Relaxed surfaces of Sn4As3 (R-3m)

Miller indices refer to the conventional cell with roughly a = 4.1 Å, c = 36.5 Å. A slab's termination, or an adsorbate's site, needn't be the most stable one. Unless it was free, the lattice is the bulk crystal's, which may come from another functional.

A (0001) slab with H added as an adsorbate (9 As, 1 H and 12 Sn atoms), relaxed in r2SCAN with the first 12 atoms held:
22
Lattice="0 7.121 0 -6.167 3.5605 0 0 0 24.1317" pbc="T T F"
Sn 0 0 5.823
Sn -2.056 3.561 5.823
Sn -4.111 7.121 5.823
As -4.111 2.374 7.261
As 0 2.374 7.261
As -2.056 5.934 7.261
Sn -2.056 1.187 9.193
Sn -4.111 4.747 9.193
Sn 0 4.747 9.193
As 0 0 10.816
As -2.056 3.561 10.816
As -4.111 7.121 10.816
Sn -4.128 2.383 12.387
Sn 0 2.355 12.387
Sn -2.039 5.944 12.387
As -2.114 1.22 14.453
As 0 4.68 14.453
As -4.053 4.781 14.453
Sn 0 0 15.494
Sn -2.056 3.561 15.94
Sn -4.111 7.121 15.94
H 0 0 17.225

A (0001) slab with H added as an adsorbate (9 As, 1 H and 12 Sn atoms), relaxed in r2SCAN with the first 12 atoms held:
22
Lattice="0 7.121 0 -6.167 3.5605 0 0 0 24.1317" pbc="T T F"
Sn 0 0 5.823
Sn -2.056 3.561 5.823
Sn -4.111 7.121 5.823
As -4.111 2.374 7.261
As 0 2.374 7.261
As -2.056 5.934 7.261
Sn -2.056 1.187 9.193
Sn -4.111 4.747 9.193
Sn 0 4.747 9.193
As 0 0 10.816
As -2.056 3.561 10.816
As -4.111 7.121 10.816
Sn -0.096 2.429 12.426
Sn -1.96 5.99 12.426
Sn -4.111 9.384 12.426
As -2.056 1.187 14.336
As 0 4.747 14.336
As -4.111 4.747 15.743
Sn -1.69 3.349 16.036
Sn -0.366 6.91 16.036
Sn -4.111 7.543 16.036
H -4.111 4.747 17.264

A (0001) slab with OH added as an adsorbate (9 As, 1 H, 1 O and 12 Sn atoms), relaxed in r2SCAN with the first 12 atoms held:
23
Lattice="0 7.121 0 -6.167 3.5605 0 0 0 24.1317" pbc="T T F"
Sn 0 0 5.823
Sn -2.056 3.561 5.823
Sn -4.111 7.121 5.823
As -4.111 2.374 7.261
As 0 2.374 7.261
As -2.056 5.934 7.261
Sn -2.056 1.187 9.193
Sn -4.111 4.747 9.193
Sn 0 4.747 9.193
As 0 0 10.816
As -2.056 3.561 10.816
As -4.111 7.121 10.816
Sn -6.164 5.932 12.39
Sn -2.059 5.932 12.389
Sn -4.111 9.484 12.382
As -4.112 4.657 14.434
As -1.961 1.258 14.458
As -0.096 4.819 14.46
Sn -4.111 7.118 15.402
Sn -6.159 3.585 15.965
Sn -2.066 3.584 15.965
O -4.111 6.873 17.379
H -4.11 7.703 17.869

A (0001) slab with OH added as an adsorbate (9 As, 1 H, 1 O and 12 Sn atoms), relaxed in r2SCAN with the first 12 atoms held:
23
Lattice="0 7.121 0 -6.167 3.5605 0 0 0 24.1317" pbc="T T F"
Sn 0 0 5.823
Sn -2.056 3.561 5.823
Sn -4.111 7.121 5.823
As -4.111 2.374 7.261
As 0 2.374 7.261
As -2.056 5.934 7.261
Sn -2.056 1.187 9.193
Sn -4.111 4.747 9.193
Sn 0 4.747 9.193
As 0 0 10.816
As -2.056 3.561 10.816
As -4.111 7.121 10.816
Sn -0.012 2.345 12.456
Sn -2.044 5.906 12.456
Sn -4.111 9.45 12.539
As -2.16 1.279 14.25
As -6.062 8.4 14.25
As -4.111 4.754 14.255
Sn -4.111 7.138 15.75
Sn -6.002 3.501 15.874
Sn -2.22 3.501 15.874
O -4.111 2.654 16.81
H -4.111 2.631 17.774

A (0001) slab with OH added as an adsorbate (9 As, 1 H, 1 O and 12 Sn atoms), relaxed in r2SCAN with the first 12 atoms held:
23
Lattice="0 7.121 0 -6.167 3.5605 0 0 0 24.1317" pbc="T T F"
Sn 0 0 5.823
Sn -2.056 3.561 5.823
Sn -4.111 7.121 5.823
As -4.111 2.374 7.261
As 0 2.374 7.261
As -2.056 5.934 7.261
Sn -2.056 1.187 9.193
Sn -4.111 4.747 9.193
Sn 0 4.747 9.193
As 0 0 10.816
As -2.056 3.561 10.816
As -4.111 7.121 10.816
Sn 0 2.374 12.45
Sn -2.056 5.934 12.45
Sn -4.111 2.374 12.565
As -2.121 1.225 14.25
As -4.111 4.671 14.25
As -6.101 8.346 14.25
Sn -6.042 3.488 15.833
Sn -2.181 3.488 15.833
Sn -4.111 7.266 15.833
O -4.111 2.374 16.742
H -4.111 2.374 17.707

A (0001) slab (9 As and 12 Sn atoms), relaxed in r2SCAN with the first 12 atoms held:
21
Lattice="0 7.121 0 -6.167 3.5605 0 0 0 24.1317" pbc="T T F"
Sn 0 0 5.823
Sn -2.056 3.561 5.823
Sn -4.111 7.121 5.823
As -4.111 2.374 7.261
As 0 2.374 7.261
As -2.056 5.934 7.261
Sn -2.056 1.187 9.193
Sn -4.111 4.747 9.193
Sn 0 4.747 9.193
As 0 0 10.816
As -2.056 3.561 10.816
As -4.111 7.121 10.816
Sn 0 2.372 12.437
Sn -2.055 5.933 12.437
Sn -4.111 9.493 12.437
As -2.056 1.188 14.373
As -4.112 4.748 14.372
As -0.001 4.748 14.375
Sn 0 0.001 15.804
Sn -2.058 3.561 15.804
Sn -4.111 7.12 15.804
